Relaxed surfaces of LuNbO4 (C2/c)

Miller indices refer to the conventional cell with roughly a = 7.0 Å, b = 10.8 Å, c = 5.1 Å, beta = 132.2°. A slab's termination, or an adsorbate's site, needn't be the most stable one. Unless it was free, the lattice is the bulk crystal's, which may come from another functional.

A (010) slab with H2O added as an adsorbate (2 H, 8 Lu, 8 Nb and 33 O atoms), relaxed in r2SCAN with the first 16 atoms held:
51
Lattice="4.709 5.1983 0 -5.3985 5.1983 0 0 0 25.2484" pbc="T T F"
O -0.229 1.109 6.371
O -2.656 4.096 6.37
O 2.397 4.095 6.37
O -0.573 6.307 6.37
Lu 1.084 2.602 7.367
Nb -1.614 5.202 7.383
Nb 3.438 5.201 7.383
Lu 0.74 7.801 7.367
O -0.384 3.958 8.22
O -2.846 6.446 8.22
O 2.207 6.445 8.221
O -0.728 9.157 8.22
O 0.09 1.339 9.055
O -2.975 3.866 9.054
O 2.079 3.867 9.054
O -0.255 6.537 9.054
Nb -4.143 5.196 9.806
Nb 0.909 5.2 9.802
Lu -1.439 2.605 10.057
Lu -1.801 7.804 10.091
O -0.328 4.361 10.902
O -2.928 6.06 10.908
O 2.14 6.057 10.895
O -0.674 9.562 10.918
O -2.779 3.474 11.748
O -0.161 1.775 11.892
O 2.279 3.445 11.864
O -0.504 6.98 11.882
Lu -1.631 5.201 12.656
Lu 3.417 5.194 12.652
Nb 0.79 7.819 12.926
Nb 1.036 2.634 13.023
O 1.882 6.449 13.614
O -0.025 4.075 13.709
O -3.09 6.534 13.756
O -0.449 9.136 13.764
O -2.599 3.87 14.323
O 2.429 3.925 14.498
O -0.158 1.567 14.642
O -0.483 6.664 14.654
Nb -1.689 7.977 15.299
Lu -4.049 5.201 15.37
Lu 1.049 5.331 15.405
Nb -1.385 2.867 15.529
O -0.097 3.809 16.431
O 2.372 6.744 16.394
O -0.819 9.046 16.423
O -2.805 6.847 16.488
O -2.721 4.235 16.841
H -2.453 6.212 17.14
H -3.089 3.709 17.554

A (010) slab with H2O added as an adsorbate (2 H, 8 Lu, 8 Nb and 33 O atoms), relaxed in r2SCAN with the first 16 atoms held:
51
Lattice="4.709 5.1983 0 -5.3985 5.1983 0 0 0 25.2484" pbc="T T F"
O -0.229 1.109 6.371
O -2.656 4.096 6.37
O 2.397 4.095 6.37
O -0.573 6.307 6.37
Lu 1.084 2.602 7.367
Nb -1.614 5.202 7.383
Nb 3.438 5.201 7.383
Lu 0.74 7.801 7.367
O -0.384 3.958 8.22
O -2.846 6.446 8.22
O 2.207 6.445 8.221
O -0.728 9.157 8.22
O 0.09 1.339 9.055
O -2.975 3.866 9.054
O 2.079 3.867 9.054
O -0.255 6.537 9.054
Nb -4.143 5.2 9.806
Nb 0.911 5.2 9.808
Lu -1.444 2.603 10.069
Lu -1.789 7.801 10.067
O -0.316 4.35 10.911
O -2.925 6.063 10.911
O 2.133 6.058 10.912
O -0.664 9.55 10.911
O -2.758 3.467 11.809
O 2.298 3.462 11.822
O -0.493 6.955 11.84
O -0.151 1.753 11.857
Lu -1.629 5.206 12.674
Lu 3.434 5.201 12.679
Nb 1.086 2.612 12.943
Nb 0.736 7.822 12.931
O -0.095 3.94 13.703
O -3.146 6.491 13.701
O 1.92 6.501 13.695
O -0.425 9.147 13.701
O -2.663 3.87 14.463
O 2.372 3.897 14.469
O -0.557 6.572 14.527
O -0.205 1.384 14.586
Nb -1.445 2.638 15.342
Nb -1.799 7.847 15.318
Lu 0.913 5.234 15.354
Lu -4.093 5.196 15.461
O -0.456 3.79 16.391
O -2.864 6.823 16.366
O 2.175 6.775 16.38
O -0.821 8.951 16.374
O -3.114 4.305 17.418
H -2.151 4.387 17.511
H -3.327 3.373 17.568

A (010) slab with NH3 added as an adsorbate (3 H, 8 Lu, 1 N, 8 Nb and 32 O atoms), relaxed in r2SCAN with the first 16 atoms held:
52
Lattice="4.709 5.1983 0 -5.3985 5.1983 0 0 0 25.2484" pbc="T T F"
O -0.229 1.109 6.371
O -2.656 4.096 6.37
O 2.397 4.095 6.37
O -0.573 6.307 6.37
Lu 1.084 2.602 7.367
Nb -1.614 5.202 7.383
Nb 3.438 5.201 7.383
Lu 0.74 7.801 7.367
O -0.384 3.958 8.22
O -2.846 6.446 8.22
O 2.207 6.445 8.221
O -0.728 9.157 8.22
O 0.09 1.339 9.055
O -2.975 3.866 9.054
O 2.079 3.867 9.054
O -0.255 6.537 9.054
Nb -4.141 5.203 9.807
Nb 0.913 5.203 9.808
Lu -1.442 2.602 10.068
Lu -1.785 7.8 10.066
O -0.307 4.342 10.911
O -2.914 6.054 10.912
O 2.142 6.052 10.91
O -0.65 9.54 10.911
O -0.128 1.736 11.817
O -2.737 3.453 11.85
O 2.318 3.451 11.848
O -0.473 6.942 11.813
Lu -1.612 5.202 12.679
Lu 3.452 5.199 12.678
Nb 1.087 2.582 12.935
Nb 0.736 7.791 12.937
O -0.095 3.904 13.693
O -3.153 6.455 13.705
O 1.917 6.46 13.696
O -0.44 9.105 13.701
O -0.548 6.5 14.447
O -0.23 1.337 14.485
O -2.688 3.825 14.567
O 2.379 3.823 14.554
Nb -1.458 2.574 15.344
Nb -1.761 7.743 15.319
Lu 0.903 5.169 15.35
Lu -4.193 5.214 15.456
O -0.379 3.645 16.38
O -2.701 6.608 16.379
O 2.241 6.637 16.385
O -0.671 8.736 16.373
N 0.268 0.823 17.574
H -0.739 0.717 17.654
H 0.492 1.795 17.76
H -4.707 5.459 18.304

A (010) slab (8 Lu, 8 Nb and 32 O atoms), relaxed in r2SCAN with the first 16 atoms held:
48
Lattice="4.709 5.1983 0 -5.3985 5.1983 0 0 0 25.2484" pbc="T T F"
O -0.229 1.109 6.371
O -2.656 4.096 6.37
O 2.397 4.095 6.37
O -0.573 6.307 6.37
Lu 1.084 2.602 7.367
Nb -1.614 5.202 7.383
Nb 3.438 5.201 7.383
Lu 0.74 7.801 7.367
O -0.384 3.958 8.22
O -2.846 6.446 8.22
O 2.207 6.445 8.221
O -0.728 9.157 8.22
O 0.09 1.339 9.055
O -2.975 3.866 9.054
O 2.079 3.867 9.054
O -0.255 6.537 9.054
Nb -4.142 5.202 9.807
Nb 0.912 5.202 9.807
Lu -1.442 2.603 10.068
Lu -1.787 7.801 10.067
O -0.312 4.346 10.909
O -2.916 6.056 10.909
O 2.138 6.056 10.909
O -0.657 9.545 10.91
O -0.138 1.747 11.837
O -2.744 3.457 11.837
O 2.31 3.457 11.837
O -0.483 6.946 11.836
Lu -1.615 5.202 12.678
Lu 3.439 5.202 12.679
Nb 1.084 2.603 12.941
Nb 0.74 7.8 12.941
O -0.08 3.941 13.692
O -3.145 6.467 13.693
O 1.909 6.467 13.694
O -0.425 9.136 13.692
O -0.208 1.362 14.526
O -2.672 3.847 14.526
O 2.382 3.849 14.527
O -0.554 6.56 14.524
Nb -1.443 2.603 15.364
Lu -4.139 5.203 15.38
Lu 0.912 5.202 15.38
Nb -1.786 7.802 15.363
O -0.401 3.709 16.376
O -2.827 6.697 16.377
O 2.225 6.697 16.378
O -0.744 8.907 16.376
